Relaxed crystal structures

Cu2ZnGe2 (P63/mmc), relaxed in r2SCAN:
{"group": "P6_3/mmc", "cell": {"a": 3.93, "c": 11.689}, "sites": [["Cu", "4f", "1/3", "2/3", 0.1461], ["Zn", "2b", 0, 0, 0.25], ["Ge", "4f", "1/3", "2/3", 0.5675]]}

Cu2ZnGe2 (I41/amd), relaxed in r2SCAN:
{"group": "I4_1/amd", "origin": 1, "cell": {"a": 4.55, "c": 15.132}, "sites": [["Zn", "4a", 0, 0, 0], ["Ge", "8e", 0, 0, 0.3325], ["Cu", "8e", 0, 0, 0.167]]}

Cu2ZnGe2 (P-3m1), relaxed in r2SCAN:
{"group": "P-3m1", "cell": {"a": 4.078, "c": 11.267}, "sites": [["Ge", "2c", 0, 0, 0.1147], ["Ge", "2d", "1/3", "2/3", 0.2126], ["Cu", "2d", "2/3", "1/3", 0.3323], ["Zn", "2c", 0, 0, 0.3898], ["Cu", "2d", "1/3", "2/3", 0.4454]]}

Cu2ZnGe2 (P-3m1), relaxed in r2SCAN:
{"group": "P-3m1", "cell": {"a": 4.056, "c": 11.584}, "sites": [["Ge", "2d", "1/3", "2/3", 0.035], ["Ge", "2d", "1/3", "2/3", 0.2481], ["Cu", "2d", "2/3", "1/3", 0.3178], ["Zn", "2c", 0, 0, 0.3837], ["Cu", "2d", "1/3", "2/3", 0.4635]]}

Cu2ZnGe2 (P-3m1), relaxed in r2SCAN:
{"group": "P-3m1", "cell": {"a": 4.05, "c": 86.987}, "sites": [["Ge", "2c", 0, 0, 0.0141], ["Ge", "2d", "1/3", "2/3", 0.0234], ["Ge", "2d", "1/3", "2/3", 0.0517], ["Ge", "2d", "2/3", "1/3", 0.061], ["Ge", "2d", "2/3", "1/3", 0.0892], ["Ge", "2c", 0, 0, 0.0985], ["Ge", "2c", 0, 0, 0.1268], ["Ge", "2d", "1/3", "2/3", 0.1361], ["Ge", "2d", "1/3", "2/3", 0.1644], ["Ge", "2d", "2/3", "1/3", 0.1736], ["Ge", "2d", "2/3", "1/3", 0.2019], ["Ge", "2c", 0, 0, 0.2112], ["Ge", "2c", 0, 0, 0.2396], ["Ge", "2d", "1/3", "2/3", 0.2488], ["Ge", "2d", "1/3", "2/3", 0.277], ["Cu", "2d", "2/3", "1/3", 0.2865], ["Zn", "2c", 0, 0, 0.2945], ["Cu", "2d", "1/3", "2/3", 0.3062], ["Cu", "2d", "2/3", "1/3", 0.3161], ["Zn", "2c", 0, 0, 0.3245], ["Cu", "2d", "1/3", "2/3", 0.3352], ["Cu", "2d", "2/3", "1/3", 0.345], ["Zn", "2c", 0, 0, 0.354], ["Cu", "2d", "1/3", "2/3", 0.3643], ["Cu", "2d", "2/3", "1/3", 0.3739], ["Zn", "2c", 0, 0, 0.3833], ["Cu", "2d", "1/3", "2/3", 0.3933], ["Cu", "2d", "2/3", "1/3", 0.4029], ["Zn", "2c", 0, 0, 0.4126], ["Cu", "2d", "1/3", "2/3", 0.4223], ["Cu", "2d", "2/3", "1/3", 0.4319], ["Zn", "2c", 0, 0, 0.4418], ["Cu", "2d", "1/3", "2/3", 0.4514], ["Cu", "2d", "2/3", "1/3", 0.4611], ["Zn", "2c", 0, 0, 0.4709], ["Cu", "2d", "1/3", "2/3", 0.4805], ["Cu", "2d", "2/3", "1/3", 0.4904], ["Zn", "1b", 0, 0, 0.5]]}

Cu2ZnGe2 (P3m1), relaxed in r2SCAN:
{"group": "P3m1", "cell": {"a": 4.058, "c": 86.691}, "sites": [["Ge", "1a", 0, 0, 0.0141], ["Ge", "1b", "1/3", "2/3", 0.0234], ["Ge", "1b", "1/3", "2/3", 0.0518], ["Ge", "1c", "2/3", "1/3", 0.061], ["Ge", "1c", "2/3", "1/3", 0.0894], ["Ge", "1a", 0, 0, 0.0987], ["Ge", "1a", 0, 0, 0.127], ["Ge", "1b", "1/3", "2/3", 0.1363], ["Ge", "1b", "1/3", "2/3", 0.1647], ["Ge", "1c", "2/3", "1/3", 0.174], ["Ge", "1c", "2/3", "1/3", 0.2024], ["Ge", "1a", 0, 0, 0.2116], ["Ge", "1a", 0, 0, 0.2401], ["Ge", "1b", "1/3", "2/3", 0.2493], ["Ge", "1b", "1/3", "2/3", 0.2776], ["Cu", "1c", "2/3", "1/3", 0.2866], ["Zn", "1a", 0, 0, 0.2947], ["Cu", "1b", "1/3", "2/3", 0.3067], ["Zn", "1c", "2/3", "1/3", 0.3168], ["Cu", "1a", 0, 0, 0.3246], ["Cu", "1b", "1/3", "2/3", 0.3356], ["Cu", "1c", "2/3", "1/3", 0.3454], ["Zn", "1a", 0, 0, 0.3537], ["Cu", "1b", "1/3", "2/3", 0.3646], ["Zn", "1c", "2/3", "1/3", 0.3745], ["Cu", "1a", 0, 0, 0.3833], ["Cu", "1b", "1/3", "2/3", 0.3935], ["Cu", "1c", "2/3", "1/3", 0.4032], ["Zn", "1a", 0, 0, 0.4122], ["Cu", "1b", "1/3", "2/3", 0.4224], ["Zn", "1c", "2/3", "1/3", 0.4325], ["Cu", "1a", 0, 0, 0.4417], ["Cu", "1b", "1/3", "2/3", 0.4514], ["Cu", "1c", "2/3", "1/3", 0.4612], ["Zn", "1a", 0, 0, 0.4704], ["Cu", "1b", "1/3", "2/3", 0.4804], ["Zn", "1c", "2/3", "1/3", 0.4907], ["Cu", "1a", 0, 0, 0.4997], ["Cu", "1b", "1/3", "2/3", 0.5095], ["Cu", "1c", "2/3", "1/3", 0.5194], ["Zn", "1a", 0, 0, 0.5283], ["Cu", "1b", "1/3", "2/3", 0.5387], ["Zn", "1c", "2/3", "1/3", 0.5488], ["Cu", "1a", 0, 0, 0.5577], ["Cu", "1b", "1/3", "2/3", 0.5678], ["Cu", "1c", "2/3", "1/3", 0.5775], ["Zn", "1a", 0, 0, 0.5864], ["Cu", "1b", "1/3", "2/3", 0.5968], ["Zn", "1c", "2/3", "1/3", 0.6067], ["Cu", "1a", 0, 0, 0.6161], ["Cu", "1b", "1/3", "2/3", 0.6257], ["Cu", "1c", "2/3", "1/3", 0.6353], ["Zn", "1a", 0, 0, 0.6449], ["Cu", "1b", "1/3", "2/3", 0.6544], ["Zn", "1c", "2/3", "1/3", 0.6646], ["Cu", "1a", 0, 0, 0.6749], ["Cu", "1b", "1/3", "2/3", 0.6833], ["Cu", "1c", "2/3", "1/3", 0.6931], ["Zn", "1a", 0, 0, 0.704], ["Cu", "1b", "1/3", "2/3", 0.7129], ["Ge", "1c", "2/3", "1/3", 0.7221], ["Ge", "1c", "2/3", "1/3", 0.7504], ["Ge", "1a", 0, 0, 0.7597], ["Ge", "1a", 0, 0, 0.7882], ["Ge", "1b", "1/3", "2/3", 0.7974], ["Ge", "1b", "1/3", "2/3", 0.8258], ["Ge", "1c", "2/3", "1/3", 0.8351], ["Ge", "1c", "2/3", "1/3", 0.8635], ["Ge", "1a", 0, 0, 0.8728], ["Ge", "1a", 0, 0, 0.9012], ["Ge", "1b", "1/3", "2/3", 0.9104], ["Ge", "1b", "1/3", "2/3", 0.9388], ["Ge", "1c", "2/3", "1/3", 0.9481], ["Ge", "1c", "2/3", "1/3", 0.9765], ["Ge", "1a", 0, 0, 0.9857]]}

Cu2ZnGe2 (Cmmm), relaxed in r2SCAN:
{"group": "Cmmm", "cell": {"a": 3.825, "b": 21.912, "c": 3.903}, "sites": [["Zn", "2a", 0, 0, 0], ["Zn", "2c", 0.5, 0, 0.5], ["Cu", "4i", 0, 0.4224, 0], ["Cu", "4j", 0, 0.0754, 0.5], ["Ge", "4i", 0, 0.1473, 0], ["Ge", "4j", 0, 0.2159, 0.5]]}

Cu2ZnGe2 (P-3m1), relaxed in r2SCAN:
{"group": "P-3m1", "cell": {"a": 4.053, "c": 94}, "sites": [["Ge", "2c", 0, 0, 0.0131], ["Ge", "2d", "1/3", "2/3", 0.0217], ["Ge", "2d", "1/3", "2/3", 0.0478], ["Ge", "2d", "2/3", "1/3", 0.0564], ["Ge", "2d", "2/3", "1/3", 0.0826], ["Ge", "2c", 0, 0, 0.0912], ["Ge", "2c", 0, 0, 0.1173], ["Ge", "2d", "1/3", "2/3", 0.1259], ["Ge", "2d", "1/3", "2/3", 0.1521], ["Ge", "2d", "2/3", "1/3", 0.1607], ["Ge", "2d", "2/3", "1/3", 0.1869], ["Ge", "2c", 0, 0, 0.1955], ["Ge", "2c", 0, 0, 0.2216], ["Ge", "2d", "1/3", "2/3", 0.2302], ["Ge", "2d", "1/3", "2/3", 0.2565], ["Ge", "2d", "2/3", "1/3", 0.2651], ["Zn", "2d", "2/3", "1/3", 0.2907], ["Cu", "2c", 0, 0, 0.3011], ["Zn", "2d", "1/3", "2/3", 0.3079], ["Cu", "2d", "2/3", "1/3", 0.3171], ["Cu", "2c", 0, 0, 0.327], ["Cu", "2d", "1/3", "2/3", 0.335], ["Zn", "2d", "2/3", "1/3", 0.3435], ["Cu", "2c", 0, 0, 0.3534], ["Zn", "2d", "1/3", "2/3", 0.3624], ["Cu", "2d", "2/3", "1/3", 0.3706], ["Cu", "2c", 0, 0, 0.38], ["Cu", "2d", "1/3", "2/3", 0.389], ["Zn", "2d", "2/3", "1/3", 0.3972], ["Cu", "2c", 0, 0, 0.4067], ["Zn", "2d", "1/3", "2/3", 0.416], ["Cu", "2d", "2/3", "1/3", 0.4245], ["Cu", "2c", 0, 0, 0.4334], ["Cu", "2d", "1/3", "2/3", 0.4424], ["Zn", "2d", "2/3", "1/3", 0.4512], ["Cu", "2c", 0, 0, 0.4599], ["Cu", "2d", "1/3", "2/3", 0.4688], ["Cu", "2d", "2/3", "1/3", 0.4778], ["Zn", "2c", 0, 0, 0.4863], ["Cu", "2d", "1/3", "2/3", 0.4954]]}

Cu2ZnGe2 (P-3m1), relaxed in r2SCAN:
{"group": "P-3m1", "cell": {"a": 4.119, "c": 5.225}, "sites": [["Zn", "1a", 0, 0, 0], ["Ge", "2d", "1/3", "2/3", 0.3267], ["Cu", "2d", "1/3", "2/3", 0.8197]]}

Cu2ZnGe2 (R-3m), relaxed in r2SCAN:
{"group": "R-3m", "cell": {"a": 4.059, "c": 138.263}, "sites": [["Cu", "6c", 0, 0, 0.0091], ["Cu", "6c", 0, 0, 0.0465], ["Cu", "6c", 0, 0, 0.0652], ["Cu", "6c", 0, 0, 0.2759], ["Cu", "6c", 0, 0, 0.3124], ["Cu", "6c", 0, 0, 0.3304], ["Cu", "6c", 0, 0, 0.3667], ["Cu", "6c", 0, 0, 0.4035], ["Zn", "6c", 0, 0, 0.0277], ["Zn", "6c", 0, 0, 0.294], ["Zn", "6c", 0, 0, 0.3483], ["Zn", "6c", 0, 0, 0.3852], ["Ge", "6c", 0, 0, 0.0987], ["Ge", "6c", 0, 0, 0.1165], ["Ge", "6c", 0, 0, 0.1696], ["Ge", "6c", 0, 0, 0.1874], ["Ge", "6c", 0, 0, 0.2404], ["Ge", "6c", 0, 0, 0.2582], ["Ge", "6c", 0, 0, 0.4557], ["Ge", "6c", 0, 0, 0.4735]]}
